Relaxed structures: amorphous SiO2/HfO2 with an oxide layer of 50% In and 50% Mg

Each slab has the added oxide between SiO2 below and HfO2 above. Learned potentials melted, quenched and relaxed it. DFT then relaxed only its middle, for up to 12 steps.

A slab (Hf24In4Mg4O106Si24), relaxed in r2SCAN:
162
Lattice="10.5 0 0 0 10.5 0 0 0 29" pbc="T T F"
O 8.869 8.301 5.476
O 10.175 5.834 5.597
O 0.759 0.532 5.734
O 6.502 7.397 5.723
O 6.655 10.052 5.726
O 0.396 3.266 5.779
O 6.299 2.237 5.863
O 8.28 4 5.878
O 0.887 8.255 6.038
Si 7.415 8.677 6.121
Si 10.03 7.358 6.164
Si 9.808 4.388 6.272
O 5.803 4.938 6.275
Si 6.811 3.659 6.469
Si 0.844 1.93 6.584
Si 6.358 0.833 6.707
Si 0.954 9.727 6.719
Si 6.037 6.415 6.919
O 2.39 1.992 7.147
O 4.859 0.7 7.423
O 2.43 9.941 7.387
O 7.738 0.859 7.606
O 4.779 7.23 7.561
O 9.678 7.114 7.727
O 10.159 9.803 7.741
O 10.222 1.77 7.784
O 7.6 8.695 7.763
Si 3.263 0.778 7.858
O 9.866 4.404 7.887
O 6.827 3.411 8.066
O 7.197 6.24 8.077
Si 9.21 0.554 8.253
Si 8.287 7.394 8.495
O 2.878 5.903 8.628
O 4.265 3.652 8.885
Si 3.914 7.117 8.904
O 1.569 3.684 9.164
Si 5.804 3.364 9.328
Si 0.043 4.291 9.348
O 3.213 0.936 9.431
Si 2.94 4.483 9.448
O 3.477 8.436 9.708
O 9.065 0.577 9.867
O 5.004 6.378 9.965
O 8.567 7.735 9.999
O 5.645 1.895 10.111
O 9.627 3.149 10.16
O 0.123 5.576 10.241
O 6.419 4.227 10.539
Si 4.26 1.205 10.611
Si 9.794 1.664 10.808
O 0.837 1.238 10.988
Mg 10.02 7.145 10.993
O 3.016 4.677 11.074
Si 3.884 8.878 11.257
O 4.647 10.316 11.275
Si 5.604 6.561 11.448
O 3.337 2.008 11.694
In 7.605 3.217 11.767
O 7.17 6.387 11.806
O 5.129 8.033 11.871
Si 1.786 1.766 12.156
O 2.608 8.843 12.187
O 9.07 1.839 12.257
Si 3.227 5.032 12.63
O 4.812 5.632 12.586
O 8.809 4.561 12.803
O 1.316 3.119 12.942
Si 8.243 6.07 12.966
O 9.571 7.034 13.004
O 2.141 6.045 13.215
O 1.814 0.802 13.472
O 6.553 2.959 13.585
Mg 9.996 3.289 13.786
O 3.645 3.948 13.821
Mg 2.802 9.683 13.867
Mg 5.596 4.695 14.149
O 7.291 6.088 14.323
In 0.836 6.87 14.479
Hf 2.593 2.403 14.659
O 3.91 0.623 14.813
Si 7.045 2.644 15.094
O 2.398 8.409 15.345
O 8.642 2.769 15.362
O 10.228 5.098 15.38
O 0.802 2.623 15.589
O 6.345 1.321 15.735
Si 5.096 0.298 15.86
O 6.294 3.909 15.864
In 8.579 6.326 15.868
O 10.11 7.877 15.864
O 5.671 9.296 15.925
O 3.397 2.981 16.357
Hf 10.087 3.503 16.809
Hf 2.791 8.92 17.18
O 4.254 0.288 17.333
O 8.041 7.546 17.448
O 1.123 10.134 17.521
O 8.333 4.959 17.57
Hf 9.992 8.775 17.636
O 4.72 5.262 17.692
O 8.402 10.074 17.661
O 1.191 4.554 17.801
In 6.461 8.943 17.81
Hf 6.452 3.962 17.865
Hf 3.174 3.856 18.022
O 1.588 7.562 17.972
O 7.563 2.412 18.155
O 4.348 8.079 18.17
O 10.146 2.051 18.394
O 4.966 2.859 18.709
Hf 8.345 0.936 19.087
O 2.611 2.247 19.126
Hf 1.135 0.88 19.153
Hf 4.456 1.021 19.212
Hf 1.004 6.063 19.194
Hf 8.222 6.34 19.199
O 9.911 7.494 19.191
Hf 4.827 6.499 19.256
O 6.345 0.06 19.486
O 6.548 7.581 19.473
O 6.486 5.063 19.652
O 2.945 5.367 19.668
O 2.89 10.232 19.667
O 9.99 10.255 19.724
O 9.843 5.04 19.765
O 1.153 1 21.328
O 4.656 0.995 21.327
O 8.161 0.999 21.331
O 4.658 6.245 21.337
O 8.164 6.248 21.336
O 1.156 6.25 21.34
O 1.16 3.723 21.536
O 4.656 3.719 21.526
O 8.161 3.722 21.531
O 1.16 8.97 21.528
O 4.661 8.968 21.522
O 8.165 8.97 21.525
Hf 2.909 4.837 21.823
Hf 6.409 4.836 21.817
Hf 9.91 4.839 21.824
Hf 2.911 10.085 21.807
Hf 6.412 10.086 21.811
Hf 9.912 10.089 21.814
Hf 1.158 2.247 22.918
Hf 4.657 2.248 22.913
Hf 8.159 2.25 22.918
Hf 1.161 7.504 22.923
Hf 4.662 7.502 22.917
Hf 8.163 7.502 22.918
O 2.906 0.954 23.279
O 6.408 0.955 23.284
O 9.908 0.957 23.288
O 6.405 3.396 23.34
O 9.908 3.398 23.35
O 2.911 6.208 23.294
O 6.414 6.206 23.288
O 9.91 6.209 23.298
O 6.412 8.648 23.339
O 2.914 8.651 23.341
O 9.912 8.653 23.346
O 2.91 3.396 23.35

A slab (Hf24In4Mg4O106Si24), relaxed in r2SCAN:
162
Lattice="10.5 0 0 0 10.5 0 0 0 28" pbc="T T F"
O 4.819 0.511 5.171
O 2.461 5.691 5.335
O 5.513 8.206 5.323
O 1.726 8.403 5.438
O 7.354 10.024 5.439
O 10.147 10.12 5.412
O 2.208 0.648 5.499
O 3.628 3.132 5.526
O 5.112 5.533 5.512
O 7.657 6.452 5.477
O 10.402 6.494 5.705
Si 3.611 1.467 5.848
Si 5.764 9.775 5.767
Si 3.704 4.766 5.938
Si 6.106 6.777 5.915
Si 1.202 9.896 5.918
Si 1.471 6.856 5.973
Si 8.765 9.824 6.256
Si 8.962 6.721 6.447
O 8.879 8.307 6.852
O 8.666 0.412 7.446
O 3.866 1.414 7.449
O 5.441 9.821 7.374
O 6.324 6.992 7.521
O 1.096 9.805 7.522
O 8.414 3.063 7.593
O 3.632 4.993 7.559
O 1.766 6.825 7.582
O 8.94 5.704 7.727
Si 7.987 1.631 8.243
Si 5.03 0.634 8.265
O 6.371 1.542 8.316
Si 3.048 6.274 8.403
Si 8.961 4.293 8.523
O 4.09 7.516 8.602
O 0.04 3.918 8.884
Si 5.664 7.316 8.958
Si 0.968 10.244 9.116
O 0.796 1.361 9.281
O 7.912 4.383 9.73
O 6.183 8.655 9.678
O 4.727 0.31 9.785
O 8.422 1.603 9.817
O 10.195 9.41 9.77
O 2.533 5.984 9.886
Si 0.569 2.799 10.026
O 5.942 6.089 10.012
O 8.373 7.035 10.127
O 2.211 9.81 10.077
O 1.915 3.561 10.525
Si 7.475 5.815 10.535
Mg 10.12 7.552 10.572
Si 5.546 9.726 10.713
In 8.68 10.322 10.88
Si 1.735 5.118 10.969
O 0.209 5.702 11.117
Mg 8.212 3.143 11.322
O 10.178 2.658 11.389
O 6.779 10.324 11.533
O 4.322 9.149 11.599
Si 2.885 9.946 11.577
O 3.177 1.026 11.968
O 7.755 5.118 11.98
O 2.329 5.389 12.435
O 9.584 7.801 12.499
O 1.939 9.292 12.688
O 9.69 10.362 12.736
In 9.562 5.731 12.952
Mg 10.031 1.774 13.23
O 8.178 2.59 13.196
Si 3.53 1.893 13.292
O 4.998 2.562 13.437
O 2.335 2.991 13.454
Si 9.531 8.959 13.614
Si 2.18 4.575 13.822
O 8.107 9.155 14.39
Hf 6.726 2.536 14.496
O 0.628 4.797 14.457
O 8.396 6.041 14.527
O 6.246 0.485 14.61
O 3.358 0.861 14.575
In 1.781 9.987 14.603
O 3.408 5.162 14.656
O 0.125 8.592 14.796
O 0.43 1.125 14.866
O 6.195 4.571 15.038
Si 7.555 10.3 15.385
Si 7.506 5.354 15.623
O 8.287 1.263 15.689
In 4.747 0.651 16.124
Hf 4.31 4.361 16.192
O 5.489 2.585 16.398
O 2.333 3.58 16.355
O 8.356 4.119 16.372
Hf 0.315 4.796 16.565
O 3.915 9.31 16.559
Hf 10.303 0.947 16.728
O 1.536 6.49 16.721
O 6.935 6.485 16.707
O 6.668 9.634 16.669
O 9.19 9.715 16.734
O 1.337 9.88 16.732
O 9.564 6.408 16.803
O 4.305 6.248 16.988
Hf 0.05 8.126 17.016
O 0.051 2.902 17.298
Hf 5.319 7.952 17.251
O 3.669 1.218 17.975
Hf 2.226 2.817 18.215
O 3.926 4.025 18.249
Hf 2.733 6.365 18.326
Hf 2.724 9.854 18.273
O 9.018 1.164 18.405
Hf 8.411 3.17 18.352
Hf 8.187 6.417 18.382
Hf 7.899 9.982 18.383
Mg 5.315 2.623 18.469
O 9.176 8.156 18.597
O 1.284 0.971 18.73
O 6.718 4.281 18.743
O 1.425 4.703 18.698
O 1.388 8.092 18.696
O 3.925 8.104 18.709
O 6.479 1.017 18.824
O 9.365 4.794 18.756
O 6.623 8.056 18.794
O 2.546 2.804 20.418
O 7.799 2.804 20.436
O 2.542 6.302 20.417
O 7.794 6.307 20.435
O 2.548 9.817 20.419
O 7.803 9.814 20.436
O 0.017 2.804 20.622
O 5.273 2.806 20.628
O 0.014 6.303 20.619
O 5.269 6.308 20.622
O 0.02 9.806 20.624
O 5.274 9.809 20.627
Hf 1.134 1.056 20.904
Hf 6.388 1.057 20.921
Hf 1.13 4.554 20.902
Hf 6.384 4.556 20.918
Hf 1.129 8.055 20.9
Hf 6.384 8.057 20.919
Hf 3.794 2.805 22.009
Hf 9.051 2.801 22.019
Hf 3.792 6.305 22.006
Hf 9.048 6.302 22.018
Hf 3.796 9.809 22.007
Hf 9.053 9.804 22.019
O 2.503 1.061 22.38
O 4.943 1.056 22.441
O 7.757 1.056 22.398
O 10.2 1.053 22.439
O 2.499 4.557 22.375
O 4.939 4.559 22.436
O 7.753 4.555 22.392
O 10.196 4.553 22.436
O 2.5 8.058 22.369
O 4.939 8.056 22.438
O 7.754 8.056 22.392
O 10.196 8.05 22.434

A slab (Hf24In4Mg4O106Si24), relaxed in r2SCAN:
162
Lattice="10.5 0 0 0 10.5 0 0 0 29" pbc="T T F"
O 3.032 5.545 5.413
O 1.016 7.548 5.447
O 3.666 2.724 5.49
O 10.329 9.98 5.638
O 8.821 7.913 5.714
O 6.169 8.656 5.838
O 4.324 0.111 5.874
O 1.853 0.997 6.021
O 9.912 2.078 6.134
O 6.963 6.157 6.078
Si 2.386 6.914 6.095
O 3.54 8.05 6.075
Si 10.304 8.427 6.116
Si 3.625 4.202 6.179
Si 3.38 1.358 6.341
Si 7.364 7.682 6.381
Si 4.714 9.126 6.419
Si 0.332 0.782 6.457
O 5.187 4.408 6.547
O 7.902 3.769 6.566
O 10.488 4.592 6.858
Si 6.7 4.818 6.924
Si 9.413 3.357 7.002
O 2.556 3.998 7.403
O 1.871 6.428 7.579
O 10.494 8.426 7.746
Si 1.29 4.928 7.814
O 3.558 1.579 7.948
O 7.48 7.823 7.981
O 4.841 9.188 8.02
O 0.295 0.471 8.06
O 6.757 5.049 8.535
O 9.469 2.91 8.562
Si 10.331 9.633 8.836
O 4.723 3.605 9.162
Si 4.215 2.051 9.316
O 8.795 9.708 9.287
O 0.875 4.552 9.366
Si 7.7 8.483 9.47
Si 5.019 9.833 9.5
O 5.392 0.932 9.556
Si 5.916 4.483 9.823
Si 10.294 3.342 9.861
O 6.31 9.048 10.076
O 0.935 9.865 10.101
O 2.98 1.635 10.296
O 3.61 9.64 10.316
O 8.387 7.569 10.616
Si 2.363 0.141 10.669
O 0.335 2.142 10.687
O 6.94 3.588 10.706
O 5.066 5.487 10.748
O 9.457 4.326 10.894
Mg 0.617 5.503 11.394
Mg 10.356 0.597 11.707
O 2.523 5.858 11.671
Si 8.111 3.866 11.793
O 0.213 7.368 11.785
Si 3.954 5.141 11.931
Si 9.267 8.065 11.951
O 1.848 0.493 12.175
O 3.712 3.562 12.215
O 9.203 9.672 12.184
O 8.506 2.422 12.513
O 7.8 5.011 12.813
In 2.381 2.258 13.154
O 4.632 5.951 13.185
O 2.814 8.712 13.332
In 1.805 6.947 13.425
O 8.644 7.638 13.389
O 0.5 5.249 13.515
O 0.292 2.69 13.809
Si 9.211 2.345 14.005
In 9.076 5.831 14.238
Mg 8.317 9.442 14.155
O 9.057 0.814 14.555
Si 4.361 5.828 14.76
Si 2.477 9.341 14.775
O 1.543 0.16 14.888
O 8.521 3.516 14.923
O 2.769 5.568 14.981
O 2.657 2.925 15.077
O 6.666 8.952 15.065
Hf 1.057 4.132 15.411
O 5.183 4.57 15.39
O 1.608 8.097 15.441
O 4.782 7.187 15.528
O 3.924 9.681 15.516
Si 5.217 8.742 15.724
O 7.609 6.154 15.766
O 10.481 5.881 16.001
Hf 10.418 0.322 16.132
O 9.277 8.864 16.067
Hf 7.045 4.143 16.152
O 0.029 2.432 16.43
Mg 3.713 3.711 16.544
O 6.642 2.344 16.784
Hf 7.58 7.731 16.901
Hf 0.38 7.625 17.023
O 5.752 8.828 17.295
O 1.905 4.248 17.36
O 1.015 9.706 17.519
O 9.192 0.664 17.689
O 8.389 4.266 17.749
O 5.036 4.097 17.968
O 9.113 7.215 18.184
Hf 9.648 2.603 18.267
O 6.754 6.453 18.394
O 1.369 6.833 18.529
O 5.051 0.812 18.64
Hf 6.083 2.428 18.649
O 4.348 7.366 19.114
O 0.765 1.849 19.154
Hf 1.557 5.043 19.163
Hf 4.947 9.319 19.152
O 7.923 2.014 19.327
Hf 8.357 5.578 19.292
Hf 5.035 5.603 19.412
Hf 1.342 10.486 19.386
In 8.41 10.466 19.47
O 10.151 4.387 19.669
O 3.305 4.541 19.924
O 6.801 9.286 19.898
O 3.108 9.684 19.893
O 6.735 4.389 19.953
O 10.219 9.546 19.965
O 1.486 0.317 21.572
O 4.994 0.319 21.567
O 8.497 0.313 21.576
O 1.483 5.564 21.573
O 4.992 5.563 21.569
O 8.488 5.563 21.572
O 1.487 3.039 21.761
O 4.99 3.042 21.762
O 8.488 3.035 21.762
O 1.491 8.292 21.764
O 4.995 8.294 21.752
O 8.497 8.289 21.764
Hf 3.238 4.16 22.054
Hf 6.741 4.16 22.056
Hf 10.236 4.158 22.054
Hf 3.244 9.411 22.05
Hf 6.748 9.411 22.051
Hf 10.244 9.412 22.061
Hf 4.991 6.829 23.146
Hf 1.489 1.575 23.153
Hf 4.991 1.576 23.151
Hf 8.489 1.575 23.157
Hf 1.488 6.825 23.153
Hf 8.49 6.823 23.154
O 3.245 0.287 23.518
O 6.742 0.288 23.52
O 10.244 0.286 23.533
O 3.239 5.539 23.518
O 6.741 5.538 23.524
O 10.238 5.534 23.524
O 3.239 2.728 23.581
O 6.739 2.729 23.585
O 10.238 2.727 23.582
O 3.244 7.978 23.575
O 6.739 7.979 23.576
O 10.241 7.976 23.589

A slab (Hf24In4Mg4O106Si24), relaxed in r2SCAN:
162
Lattice="10.5 0 0 0 10.5 0 0 0 29" pbc="T T F"
O 9.397 2.346 5.429
O 8.346 4.826 5.436
O 0.727 4.237 5.463
Si 9.644 3.925 5.831
O 1.41 1.772 5.899
O 10.32 10.194 5.92
O 6.551 6.678 6.043
O 3.377 3.662 6.107
Si 10.37 1.303 6.215
Si 1.814 3.294 6.309
O 2.364 9.515 6.424
Si 7.235 5.285 6.553
O 4.699 8.564 6.648
O 6.019 4.172 6.698
Si 0.819 9.331 6.875
O 4.219 6.012 6.968
Si 5.361 7.169 7.035
Si 4.443 4.417 7.091
O 0.429 7.787 7.204
O 9.6 4.135 7.418
Si 3.451 9.07 7.553
O 9.992 1.498 7.797
O 1.483 3.366 7.907
O 7.773 5.666 8.062
O 2.749 7.837 8.39
O 0.869 9.965 8.375
Si 0.24 4.218 8.537
O 4.112 3.984 8.615
O 0.948 5.666 8.648
Si 1.226 7.245 8.552
O 5.928 7.349 8.563
O 4.053 10.207 8.555
Si 10.428 0.563 9.05
Si 7.15 6.563 9.302
O 9.029 10.471 9.685
O 6.309 10.32 9.878
O 10.412 3.652 9.988
O 0.82 7.713 10.015
Si 4.705 10.11 10.047
O 8.266 7.461 10.111
O 0.781 1.24 10.212
Si 3.979 3.795 10.206
O 6.473 5.718 10.527
O 2.539 3.166 10.554
O 4.361 8.626 10.646
Si 7.71 0.101 10.653
O 5.24 2.957 10.679
Si 1.028 2.73 10.77
O 3.987 5.233 11.019
O 4.033 0.622 11.12
O 7.73 1.482 11.424
Si 0.863 7.361 11.575
Si 5.347 5.72 11.737
Si 8.572 7.98 11.662
In 6.837 3.229 11.829
O 7.822 9.421 11.83
O 10.157 8.459 11.97
O 0.26 5.98 12.097
Si 3.873 8.229 12.137
O 2.334 7.704 12.174
O 0.648 2.83 12.314
Si 3.453 0.446 12.649
O 8.678 3.764 12.604
O 4.977 7.083 12.585
O 1.89 0.289 12.746
O 8.158 6.872 12.767
O 6.031 4.852 12.919
Si 9.774 2.66 13.128
O 4.09 9.472 13.135
Mg 0.254 10.062 13.203
O 9.492 1.127 13.49
O 4.028 1.587 13.661
Hf 9.64 5.515 13.745
Mg 8.22 10.259 14.39
O 10.084 3.53 14.517
In 6.6 6.607 14.489
O 9.72 9.051 14.531
O 6.737 8.885 14.723
O 0.55 6.191 14.874
O 8.53 6.322 15.315
In 3.323 1.251 15.521
O 1.843 8.343 15.525
O 5.42 5.489 15.789
Hf 10.369 7.793 15.819
O 8.516 0.825 16.017
O 1.357 0.914 15.991
In 10.166 2.145 16.005
O 4.628 8.133 15.977
Si 5.817 9.289 15.977
O 5.035 0.191 16.095
Si 3.084 8.229 16.47
O 6.763 9.251 17.34
O 0.085 3.863 17.438
O 3.02 6.948 17.539
O 10.315 9.286 17.513
Hf 4.857 5.635 17.621
O 3.014 9.45 17.561
O 3.224 1.567 17.701
O 3.062 4.4 17.714
O 10.21 6.681 17.699
Hf 8.288 0.264 17.94
O 6.67 6.561 17.915
O 10.117 1.34 18.002
O 6.655 1.409 17.954
Mg 8.438 5.706 18.019
Hf 1.392 0.24 18.062
Hf 1.348 5.329 18.118
Mg 4.914 0.427 18.178
O 5.24 4.014 18.774
O 8.351 3.961 18.928
Hf 3.234 2.927 19.212
Hf 6.663 8.054 19.24
Hf 6.718 2.791 19.338
Hf 10.115 2.918 19.283
Hf 10.154 8.102 19.27
O 4.95 9.269 19.328
O 8.38 9.25 19.33
Hf 3.219 8.203 19.384
O 1.419 9.31 19.548
O 1.357 4.076 19.645
O 1.523 1.558 19.665
O 4.752 6.746 19.665
O 1.437 6.754 19.699
O 8.453 1.524 19.785
O 4.846 1.676 19.809
O 8.5 6.791 19.772
O 3.169 2.704 21.393
O 6.669 2.706 21.394
O 10.163 2.708 21.395
O 3.168 7.956 21.405
O 6.67 7.958 21.407
O 10.162 7.96 21.407
O 3.171 0.177 21.591
O 6.672 0.178 21.594
O 10.17 0.18 21.594
O 3.171 5.431 21.597
O 6.673 5.431 21.599
O 10.171 5.433 21.601
Hf 1.421 1.294 21.876
Hf 4.922 1.293 21.876
Hf 8.42 1.296 21.879
Hf 1.421 6.546 21.89
Hf 4.923 6.545 21.89
Hf 8.421 6.549 21.894
Hf 3.171 3.955 22.979
Hf 6.672 3.955 22.982
Hf 10.171 3.957 22.982
Hf 3.171 9.211 22.985
Hf 6.671 9.211 22.988
Hf 10.17 9.213 22.989
O 1.42 2.663 23.347
O 4.921 2.662 23.348
O 8.419 2.663 23.354
O 1.424 5.103 23.413
O 4.921 5.102 23.412
O 8.422 5.104 23.414
O 1.418 7.917 23.36
O 4.92 7.916 23.362
O 8.418 7.917 23.368
O 1.422 10.358 23.407
O 4.92 10.358 23.408
O 8.421 10.36 23.41

A slab (Hf24In4Mg4O106Si24), relaxed in r2SCAN:
162
Lattice="10.5 0 0 0 10.5 0 0 0 29" pbc="T T F"
O 9.19 0.723 5.425
O 6.332 1.3 5.404
O 3.861 0.31 5.568
O 1.359 10.039 5.651
O 3.289 8.157 5.831
O 3.444 5.372 5.984
Si 7.74 1.018 6.179
Si 2.856 9.693 6.214
Si 10.483 0.13 6.296
Si 4.929 1.329 6.258
O 4.402 2.863 6.338
Si 3.821 6.833 6.61
O 5.456 6.79 6.628
Si 3.469 4.04 6.934
O 7.414 4.981 6.897
O 1.947 3.514 6.983
O 8.003 7.577 6.994
O 7.447 10.14 6.961
O 9.841 3.925 7.132
O 0.426 1.409 7.166
O 7.867 2.301 7.165
O 9.927 9.384 7.17
Si 6.879 6.454 7.322
Si 0.567 2.962 7.558
Si 8.284 3.799 7.593
Si 8.409 9.022 7.599
O 5.157 0.792 7.792
O 3.045 9.826 7.844
O 3.082 6.84 8.089
O 3.98 4.497 8.439
O 5.314 8.679 8.612
Si 4.472 10.071 8.617
O 6.716 6.516 8.941
O 0.556 2.949 9.176
O 8.104 3.951 9.185
O 8.279 9.181 9.191
Si 3.435 5.803 9.275
Si 5.732 7.522 9.692
O 3.972 10.493 10.062
O 4.524 6.581 10.227
O 2.262 5.381 10.265
Si 0.5 2.47 10.69
Si 7.857 9.232 10.727
Si 8.255 3.508 10.798
O 1.457 1.169 10.871
O 9.373 2.274 10.929
O 6.59 8.092 10.947
Si 3.049 0.772 11.161
O 7.373 0.089 11.299
O 6.896 2.906 11.435
O 3.81 2.113 11.482
O 9.142 8.55 11.461
O 0.915 3.696 11.677
Si 1.9 4.981 11.804
O 8.789 4.562 12.006
In 5.017 3.573 12.179
O 2.9 10.062 12.254
O 1.242 6.308 12.488
Mg 7.934 1.311 12.641
O 3.112 4.553 12.744
Mg 6.378 7.381 12.848
O 9.786 0.136 13.025
Si 9.335 9.077 12.975
O 5.611 5.385 13.098
O 5.074 8.616 13.389
Si 3.704 9.36 13.47
Si 8.939 4.122 13.629
O 9.495 2.598 13.733
O 0.009 8.265 13.682
O 7.896 8.86 13.656
Si 1.266 7.299 13.76
O 2.63 8.207 14.027
O 4.66 2.807 14.099
O 7.425 3.902 14.185
O 3.912 0.2 14.447
O 6.607 1.022 14.371
Hf 0.156 1.142 14.548
Si 6.402 5.116 14.509
O 7.153 6.552 14.543
Mg 2.959 3.741 14.554
Si 5.063 1.387 14.712
O 9.67 5.074 14.711
O 1.91 2.068 14.901
O 1.191 6.569 15.192
In 7.338 8.264 15.537
O 9.275 0.464 15.823
O 1.101 10.242 15.812
O 5.841 4.823 15.985
O 2.978 4.981 16.144
O 4.816 1.461 16.325
In 2.86 7.321 16.3
In 7.323 0.859 16.378
Hf 2.79 0.689 16.462
Hf 9.998 6.068 16.468
O 9.143 7.94 16.487
O 3.481 9.303 16.67
O 6.352 9.517 16.733
Hf 10.221 9.574 17.215
O 1.717 2.312 17.515
O 7.61 2.54 17.543
O 8.326 5.516 17.543
O 1.021 7.815 17.453
O 4.573 7.282 17.564
Hf 6.628 4.315 17.73
Hf 2.541 4.175 17.838
O 0.691 5.273 17.929
O 4.572 3.65 18.125
Hf 4.93 9.378 18.189
O 8.65 10.483 18.228
O 3.555 0.502 18.476
O 0.852 10.339 18.653
O 6.065 0.495 19.007
Hf 7.925 1.46 19.308
Hf 1.051 1.61 19.315
Hf 4.635 1.992 19.301
O 2.828 5.547 19.292
O 6.345 5.576 19.265
Hf 1.197 6.961 19.267
Hf 4.613 6.534 19.406
Mg 8.026 6.729 19.376
O 9.774 2.441 19.695
O 9.821 7.658 19.687
O 5.921 8.204 19.661
O 2.731 2.766 19.826
O 6.44 2.903 19.817
O 2.878 8.055 19.775
O 1.045 1.588 21.425
O 4.541 1.588 21.427
O 8.044 1.588 21.426
O 1.045 6.839 21.429
O 4.542 6.838 21.43
O 8.041 6.84 21.43
O 1.042 4.109 21.618
O 4.543 4.11 21.623
O 8.043 4.11 21.621
O 1.043 9.359 21.62
O 4.546 9.362 21.619
O 8.042 9.36 21.624
Hf 2.792 2.992 21.911
Hf 6.293 2.993 21.911
Hf 9.793 2.992 21.91
Hf 2.794 8.242 21.913
Hf 6.292 8.241 21.916
Hf 9.793 8.242 21.915
Hf 1.044 0.327 23.007
Hf 4.544 0.327 23.008
Hf 8.044 0.325 23.009
Hf 1.043 5.575 23.008
Hf 4.542 5.576 23.012
Hf 8.043 5.576 23.009
O 2.792 1.616 23.383
O 6.294 1.61 23.378
O 9.793 1.612 23.379
O 2.79 4.425 23.437
O 6.294 4.421 23.44
O 9.793 4.422 23.438
O 2.793 6.866 23.386
O 6.29 6.861 23.386
O 9.793 6.863 23.384
O 2.794 9.676 23.436
O 6.292 9.67 23.445
O 9.794 9.672 23.441

A slab (Hf24In4Mg4O106Si24), relaxed in r2SCAN:
162
Lattice="10.5 0 0 0 10.5 0 0 0 28" pbc="T T F"
O 3.067 4.83 5.03
O 4.667 7.1 5.098
O 5.625 4.54 5.15
O 2.52 8.545 5.225
O 5.421 1.825 5.411
O 1.335 2.779 5.44
Si 4.436 5.567 5.544
O 4.965 9.688 5.543
O 0.708 10.421 5.482
O 0.04 7.7 5.56
O 9.241 5.176 5.67
Si 4.02 8.399 5.834
O 3.071 0.876 5.931
O 7.597 3.036 5.909
Si 1.106 8.886 5.943
Si 1.522 1.25 6.045
Si 5.995 3.208 6.015
Si 2.011 4.146 6.072
Si 4.64 0.647 6.176
Si 10.241 6.297 6.338
O 1.077 5.396 6.526
Si 8.636 4.002 6.64
O 4.352 5.691 7.165
O 9.753 3.099 7.381
O 2.792 3.655 7.425
O 5.402 3.393 7.539
O 3.855 8.33 7.464
O 1.115 1.322 7.59
O 1.316 8.785 7.569
O 5.012 0.699 7.761
O 7.817 4.798 7.796
O 9.558 6.74 7.757
Si 4.153 4.334 8.024
Si 10.461 2.067 8.399
Si 2.661 8.774 8.486
Si 8.626 5.834 8.726
O 9.612 0.89 9.036
O 3.258 10.036 9.243
Si 4.835 10.412 9.163
O 7.687 7.082 9.332
O 5.9 9.161 9.405
O 0.58 3.023 9.557
O 4.175 4.459 9.618
O 2.233 7.729 9.665
O 9.33 5.019 9.903
O 7.413 1.638 10.019
Si 7.224 8.461 10.057
Si 8.693 0.696 10.337
O 8.349 9.607 10.303
O 4.939 0.937 10.371
Si 0.19 4.311 10.445
O 1.355 5.413 10.458
Si 1.437 7.002 10.889
Si 6.194 1.621 11.094
Si 4.885 4.462 11.066
O 6.006 5.635 11.103
O 5.67 3.119 11.441
O 0.018 7.524 11.376
O 9.418 1.218 11.694
O 7.025 8.005 11.65
O 10.343 3.756 11.926
O 3.804 4.777 12.246
O 2.447 7.072 12.186
Si 6.368 6.646 12.314
O 6.688 0.91 12.414
Mg 9.08 7.613 12.594
Si 10.166 2.301 12.65
O 1.136 1.622 12.859
Si 3.502 6.202 13.005
O 4.944 6.988 13.021
O 7.615 6.176 13.235
O 3.865 1.379 13.39
Mg 5.703 1.823 13.744
Si 2.405 1.773 13.872
O 9.505 2.724 14.088
O 9.393 8.989 14.062
O 5.98 3.61 14.477
O 3.072 5.866 14.531
O 2.316 3.228 14.597
In 7.855 4.388 14.559
O 2.57 8.454 14.96
In 0.735 9.433 14.957
In 7.591 9.438 14.981
In 4.379 9.476 14.978
O 6.005 0.45 15.146
O 2.069 0.656 15.055
Mg 0.537 3.933 15.144
Mg 4.11 4.051 15.095
O 9.604 5.345 15.133
O 6.009 8.162 15.152
Hf 2.509 6.822 16.344
O 0.537 7.797 16.425
O 4.193 2.507 16.657
O 0.612 2.588 16.749
O 7.49 5.222 16.667
O 1.093 5.266 16.72
O 4.329 5.279 16.695
O 7.925 7.741 16.741
O 7.731 2.479 16.804
Hf 9.518 6.447 16.835
O 4.242 7.769 16.82
O 8.008 10.437 16.791
O 0.51 10.482 16.852
O 4.097 10.467 16.878
Hf 6.017 6.759 16.977
Hf 2.429 1.348 17.07
Hf 5.936 1.382 17.08
Hf 9.455 1.456 17.304
Hf 7.647 3.997 18.312
Hf 4.184 4.08 18.321
O 2.366 8.064 18.288
Hf 0.838 4.063 18.353
Hf 0.69 9.129 18.381
Hf 4.14 9.121 18.383
Hf 7.846 9.146 18.377
O 2.48 2.832 18.475
O 5.917 2.916 18.508
O 6.035 8.149 18.475
O 9.5 5.383 18.574
O 9.543 8.052 18.609
O 6.025 0.179 18.708
O 9.455 2.9 18.667
O 2.414 0.129 18.762
O 5.987 5.47 18.764
O 9.45 0.154 18.863
O 2.526 5.324 18.856
O 0.733 4.267 20.449
O 7.73 4.266 20.448
O 0.732 9.517 20.447
O 4.23 9.515 20.448
O 7.732 9.516 20.445
O 4.23 4.265 20.45
O 0.733 1.544 20.642
O 4.233 1.543 20.642
O 7.732 1.543 20.641
O 0.733 6.793 20.642
O 4.232 6.792 20.645
O 7.733 6.792 20.641
Hf 2.482 0.43 20.932
Hf 5.981 0.43 20.931
Hf 9.482 0.431 20.93
Hf 2.481 5.679 20.934
Hf 5.982 5.679 20.933
Hf 9.483 5.68 20.933
Hf 0.733 3.015 22.031
Hf 4.232 3.015 22.033
Hf 7.732 3.015 22.032
Hf 0.733 8.267 22.032
Hf 4.233 8.265 22.032
Hf 7.733 8.265 22.029
O 2.479 4.31 22.408
O 5.982 4.311 22.408
O 9.482 4.309 22.405
O 2.48 9.56 22.406
O 5.983 9.561 22.405
O 9.48 9.559 22.403
O 2.483 1.868 22.456
O 5.982 1.869 22.456
O 9.482 1.868 22.455
O 2.482 7.119 22.458
O 5.984 7.12 22.455
O 9.482 7.119 22.457
